Relaxed structures: C2/c ZnSiO3(010) on Immm RbO(011)

2 cells of ZnSiO3(010) on 5 of RbO(011), with [001] along [11-1]; the film is strained by +4.1% and −4.5% in the plane and +0.5% along its normal. The learned potential PET-MAD placed the film on the substrate, for up to three pairs of terminations. DFT then relaxed up to 6 Å on each side of the interface, with the rest of the substrate held and the rest of the film rigid, and the same atoms of each slab alone.

The interface (136 O, 40 Rb, 32 Si and 32 Zn atoms), relaxed in r2SCAN+rVV10:
240
Lattice="2.07 4.6033 0 -16.5601 9.2067 0 0 0 50.4" pbc="T T F"
Rb -0.013 1.628 7.371
Rb -10.363 6.231 7.371
Rb -6.223 6.231 7.371
Rb -2.083 6.231 7.371
Rb -12.433 10.835 7.371
O -4.156 4.455 7.927
O -0.016 4.455 7.927
O -14.506 9.058 7.927
O -10.366 9.058 7.927
O -6.226 9.058 7.927
O -8.297 5.443 9.075
O -4.157 5.443 9.075
O -0.017 5.443 9.075
O -14.508 10.047 9.075
O -10.367 10.047 9.075
Rb -6.222 3.648 9.617
Rb -2.082 3.648 9.617
Rb -12.432 8.251 9.617
Rb -8.292 8.251 9.617
Rb -14.502 12.854 9.617
Rb -8.28 5.509 11.938
Rb -4.14 5.509 11.938
Rb 0 5.509 11.938
Rb -14.49 10.112 11.938
Rb -10.35 10.112 11.938
O -6.21 3.704 12.475
O -2.07 3.704 12.475
O -12.42 8.307 12.475
O -8.28 8.307 12.475
O -14.49 12.911 12.475
O 0 0.08 13.631
O -6.21 4.683 13.631
O -2.07 4.683 13.631
O -12.42 9.287 13.631
O -8.28 9.287 13.631
Rb -4.14 2.878 14.167
Rb 0 2.878 14.167
Rb -10.35 7.481 14.167
Rb -6.21 7.481 14.167
Rb -12.42 12.085 14.167
Rb 0 0.149 16.479
Rb -6.21 4.752 16.479
Rb -2.07 4.752 16.479
Rb -12.42 9.356 16.479
Rb -8.28 9.356 16.479
O -4.14 2.947 17.015
O 0 2.947 17.015
O -10.35 7.55 17.015
O -6.21 7.55 17.015
O -12.42 12.154 17.015
O -4.14 3.926 18.172
O 0 3.926 18.172
O -14.49 8.53 18.172
O -10.35 8.53 18.172
O -6.21 8.53 18.172
Rb -2.06 2.163 18.722
Rb -8.292 6.687 18.692
Rb -4.15 6.725 18.694
Rb -14.506 11.336 18.662
Rb -10.304 11.313 18.735
Rb -6.265 8.365 20.908
Rb -14.391 8.628 20.977
Rb -4.178 4.027 21.075
Rb -0.057 4.17 21.068
Rb -10.232 8.521 21.383
O -14.535 11.492 21.384
O -8.281 6.46 21.451
O -4.159 6.723 21.561
O -2.037 2.269 21.949
O -10.199 11.42 22.182
O -14.512 12.558 22.44
O -8.181 7.412 22.596
O -4.252 7.818 22.58
O -1.903 3.409 22.901
O -12.437 8.041 23.054
Rb 0.143 1.357 23.302
Rb -12.687 10.797 23.268
Rb -2.28 6.275 23.444
Rb -6.128 5.803 23.471
Rb -7.707 9.915 23.513
Zn -1.911 3.63 24.834
Zn -11.744 7.455 24.761
O -3.805 3.843 25.135
O -0.387 4.877 25.056
O -9.888 7.547 25.148
O -10.945 10.693 25.272
O -7.422 7.049 26.29
Si -4.691 3.602 26.438
O -6.201 4.243 26.399
O 1.985 4.645 26.398
Si 0.454 5.22 26.362
Si -8.932 7.703 26.404
O -13.386 11.057 26.433
Si -11.869 10.428 26.521
Zn -5.781 7.928 26.615
O -1.453 2.282 26.661
Zn -15.01 10.143 26.682
O -2.763 6.606 26.835
O -12.094 8.798 26.824
O -8.72 9.281 26.839
O -0.388 4.599 27.634
O -3.862 4.274 27.697
O -9.687 6.988 27.7
O -11.111 11.092 27.828
Si -0.663 3.026 27.953
Si -3.603 5.846 28.019
Si -7.885 10.021 28.027
O 0.801 2.296 28.063
Zn -6.771 5.6 28.084
O -5.077 6.582 28.072
Si -12.903 8.076 28.078
O -14.369 8.818 28.134
O -6.419 9.267 28.089
Zn -14.03 12.468 28.1
O -1.533 2.983 29.298
O -2.77 5.868 29.401
O -12.042 8.19 29.423
O -8.712 9.951 29.41
Zn -3.196 2.153 29.503
Zn -10.361 9.045 29.506
O -0.165 0.102 29.598
O -6.154 4.17 29.603
O -7.4 7.02 29.604
Zn -5.758 7.924 29.584
Zn -15.064 10.171 29.623
O -13.429 11.077 29.617
Zn -2.124 4.442 30.835
Zn -11.439 6.744 30.835
O -3.839 3.476 30.965
Si -5.32 4.174 30.977
Si 1.073 4.712 30.974
O -0.408 5.409 30.962
Si -8.242 7.013 30.974
O -9.723 7.71 30.962
O -11.084 10.381 30.965
Si -12.565 11.079 30.977
O 0.933 3.164 31.451
O -8.382 5.466 31.451
O -5.179 5.722 31.451
O -12.424 12.627 31.451
O -0.102 0.863 32.112
O -7.347 7.768 32.112
O -4.145 8.023 32.114
O -13.46 10.325 32.114
Si 0.038 2.411 32.589
O -1.444 3.107 32.6
O -2.803 5.778 32.6
Si -4.284 6.475 32.59
O -12.118 8.079 32.6
Si -13.599 8.776 32.59
Si -7.207 9.316 32.589
O -8.689 10.012 32.6
Zn -3.159 2.139 32.727
Zn -10.404 9.045 32.727
O 0.852 2.414 33.98
Zn -2.124 4.442 34.026
O -8.463 4.715 33.98
O -5.101 6.468 33.981
Zn -11.439 6.744 34.026
O -14.416 8.77 33.981
Zn -6.783 5.594 34.114
Zn -14.028 12.499 34.114
O -3.805 3.566 34.158
O -0.443 5.317 34.161
O -9.758 7.619 34.161
O -11.05 10.471 34.158
Zn -5.747 7.894 35.411
Zn -15.062 10.196 35.411
Si -4.62 3.561 35.55
O -6.101 4.258 35.538
O 1.853 4.627 35.54
O -7.462 6.929 35.54
Si -11.865 10.466 35.55
O -13.346 11.163 35.538
Si 0.372 5.324 35.553
Si -8.943 7.626 35.553
O -1.557 2.27 36.027
O -2.69 6.617 36.027
O -12.005 8.919 36.027
O -8.802 9.175 36.027
O -3.725 4.315 36.687
O -0.522 4.571 36.69
O -9.837 6.872 36.69
O -10.97 11.22 36.687
O 0.819 2.325 37.175
Si -0.662 3.022 37.165
Si -3.585 5.863 37.164
O -5.066 6.559 37.176
Si -12.9 8.165 37.164
O -14.381 8.861 37.176
O -6.426 9.23 37.175
Si -7.907 9.927 37.165
Zn -6.781 5.592 37.303
Zn -14.026 12.497 37.303
O -1.499 3.017 38.536
O -2.75 5.867 38.536
O -12.065 8.169 38.536
O -8.744 9.922 38.536
Zn -3.161 2.143 38.555
Zn -5.746 7.894 38.628
Zn -10.406 9.049 38.555
Zn -15.061 10.196 38.628
O -0.159 0.109 38.757
O -6.16 4.175 38.758
O -7.404 7.014 38.757
O -13.405 11.08 38.758
O -3.844 3.488 40.044
O -0.406 5.398 40.044
O -9.721 7.7 40.044
O -11.089 10.393 40.044
Si -5.303 4.225 40.116
Zn -2.125 4.443 40.072
Si 1.055 4.664 40.116
Zn -11.44 6.745 40.072
Si -8.26 6.966 40.116
Si -12.548 11.13 40.116
O 0.821 3.091 40.474
O -8.494 5.393 40.474
O -5.07 5.8 40.473
O -14.385 8.101 40.473
O -0.182 0.791 41.345
O -6.137 3.497 41.345
O -7.428 7.696 41.345
O -13.382 10.402 41.345
Zn -3.16 2.138 41.538
Zn -10.405 9.043 41.538
Si -0.037 2.408 41.719
O -1.533 3.046 41.711
O -2.72 5.842 41.714
Si -4.214 6.484 41.72
O -12.035 8.143 41.714
Si -13.53 8.786 41.72
Si -7.282 9.313 41.719
O -8.779 9.951 41.711
Zn -6.786 5.6 42.884
Zn -14.031 12.505 42.884
O 0.846 2.656 43.029
O -8.469 4.958 43.029
O -5.103 6.24 43.027
O -14.418 8.542 43.027

The strained slab of C2/c ZnSiO3(010) alone (96 O, 32 Si and 32 Zn atoms), relaxed in r2SCAN+rVV10:
160
Lattice="2.07 4.6033 0 -16.5601 9.2067 0 0 0 32" pbc="T T F"
O -3.779 3.784 7.039
O -0.424 5.073 7.039
O -9.739 7.374 7.039
O -11.025 10.689 7.039
Zn -2.102 4.43 7.185
Zn -11.417 6.732 7.185
Si -4.668 3.538 8.348
Si 0.465 5.32 8.347
Si -8.85 7.622 8.347
Si -11.913 10.443 8.348
O -0.111 0.077 8.355
O -6.163 4.178 8.357
O -7.356 6.982 8.355
O -13.408 11.083 8.357
Zn -5.725 7.883 8.533
Zn -15.04 10.185 8.533
O -1.46 2.333 8.723
O -2.743 6.525 8.723
O -12.058 8.827 8.723
O -8.705 9.238 8.723
O -3.812 4.223 9.594
O -0.391 4.635 9.594
O -9.706 6.936 9.594
O -11.057 11.129 9.594
O 0.836 2.325 10.021
Si -0.625 3.06 9.952
Zn -6.758 5.58 9.998
Si -3.577 5.798 9.953
O -5.038 6.534 10.02
Si -12.893 8.1 9.953
O -14.353 8.836 10.02
O -6.409 9.23 10.021
Si -7.87 9.965 9.952
Zn -14.003 12.485 9.998
O -1.479 3.009 11.312
O -2.723 5.848 11.313
O -12.038 8.149 11.313
O -8.724 9.914 11.312
Zn -3.136 2.127 11.447
Zn -10.381 9.032 11.447
O -0.139 0.101 11.53
O -6.131 4.153 11.532
O -7.384 7.006 11.53
Zn -5.723 7.881 11.512
Zn -15.038 10.183 11.512
O -13.377 11.058 11.532
Zn -2.101 4.427 12.765
Zn -11.416 6.729 12.765
O -3.816 3.461 12.894
Si -5.297 4.159 12.907
Si 1.096 4.697 12.904
O -0.385 5.394 12.892
Si -8.219 6.999 12.904
O -9.7 7.696 12.892
O -11.061 10.367 12.894
Si -12.542 11.064 12.907
O 0.956 3.15 13.381
O -8.359 5.452 13.381
O -5.156 5.708 13.381
O -12.401 12.613 13.381
O -0.079 0.848 14.041
O -7.324 7.753 14.041
O -4.121 8.009 14.044
O -13.436 10.31 14.044
Si 0.061 2.396 14.518
O -1.42 3.092 14.53
O -2.78 5.763 14.53
Si -4.261 6.46 14.519
O -12.095 8.065 14.53
Si -13.576 8.762 14.519
Si -7.184 9.301 14.518
O -8.665 9.997 14.53
Zn -3.135 2.125 14.657
Zn -10.38 9.03 14.657
O 0.876 2.399 15.91
O -8.439 4.701 15.91
O -5.077 6.454 15.91
O -14.392 8.756 15.91
Zn -2.101 4.428 15.956
Zn -6.759 5.58 16.043
Zn -11.416 6.729 15.956
Zn -14.004 12.485 16.043
O -3.782 3.551 16.087
O -0.42 5.303 16.091
O -9.735 7.604 16.091
O -11.027 10.456 16.087
Zn -5.723 7.88 17.341
Zn -15.038 10.182 17.341
Si -4.596 3.546 17.479
O -6.078 4.243 17.468
O 1.877 4.612 17.47
Si 0.396 5.31 17.482
O -7.438 6.914 17.47
Si -8.92 7.612 17.482
Si -11.841 10.451 17.479
O -13.323 11.148 17.468
O -1.533 2.255 17.957
O -2.666 6.603 17.957
O -11.981 8.904 17.957
O -8.778 9.16 17.957
O -3.701 4.301 18.617
O -0.499 4.556 18.62
O -9.814 6.858 18.62
O -10.947 11.206 18.617
O 0.843 2.311 19.105
Si -0.638 3.007 19.095
Si -3.562 5.849 19.094
O -5.043 6.545 19.106
Si -12.877 8.15 19.094
O -14.358 8.846 19.106
O -6.402 9.216 19.105
Si -7.883 9.912 19.095
Zn -6.758 5.577 19.232
Zn -14.003 12.482 19.232
Zn -3.137 2.129 20.485
O -1.475 3.002 20.466
O -2.727 5.853 20.466
O -12.042 8.155 20.466
Zn -10.383 9.034 20.485
O -8.72 9.907 20.466
Zn -5.722 7.879 20.558
Zn -15.037 10.181 20.558
O -0.135 0.094 20.686
O -6.137 4.16 20.688
O -7.38 6.999 20.686
O -13.382 11.065 20.688
O -3.821 3.473 21.974
Si -5.28 4.21 22.046
Zn -2.102 4.429 22.002
Si 1.079 4.65 22.046
O -0.382 5.384 21.973
Zn -11.417 6.73 22.002
Si -8.236 6.951 22.046
O -9.697 7.685 21.973
O -11.066 10.378 21.974
Si -12.525 11.116 22.046
O 0.845 3.076 22.404
O -8.47 5.378 22.404
O -5.046 5.785 22.402
O -14.361 8.087 22.402
O -0.159 0.776 23.275
O -6.114 3.482 23.274
O -7.404 7.681 23.275
O -13.359 10.387 23.274
Zn -3.137 2.124 23.468
Zn -10.382 9.029 23.468
Si -0.014 2.393 23.648
O -1.51 3.031 23.64
O -2.696 5.827 23.644
Si -4.191 6.47 23.649
O -12.011 8.129 23.644
Si -13.506 8.771 23.649
Si -7.259 9.298 23.648
O -8.755 9.936 23.64
Zn -6.762 5.585 24.814
Zn -14.007 12.49 24.814
O 0.869 2.642 24.958
O -8.445 4.944 24.958
O -5.08 6.226 24.957
O -14.395 8.527 24.957
